Relaxed crystal structures

RaTe (Cmcm), relaxed in HSE06+D3:
{"group": "Cmcm", "cell": {"a": 4.493, "b": 13.094, "c": 5.555}, "sites": [["Ra", "4c", 0, 0.1163, 0.25], ["Te", "4c", 0, 0.3817, 0.25]]}

KAs (Cmcm), relaxed in HSE06+D3:
{"group": "Cmcm", "cell": {"a": 5.299, "b": 11.223, "c": 3.776}, "sites": [["K", "4c", 0, 0.1357, 0.25], ["As", "4c", 0, 0.428, 0.25]]}

TlI (Cmcm), relaxed in HSE06+D3:
{"group": "Cmcm", "cell": {"a": 4.554, "b": 12.715, "c": 5.114}, "sites": [["Tl", "4c", 0, 0.1045, 0.25], ["I", "4c", 0, 0.3626, 0.25]]}

TlAt (Cmcm), relaxed in HSE06+D3:
{"group": "Cmcm", "cell": {"a": 4.615, "b": 12.873, "c": 5.184}, "sites": [["Tl", "4c", 0, 0.1023, 0.25], ["At", "4c", 0, 0.3628, 0.25]]}
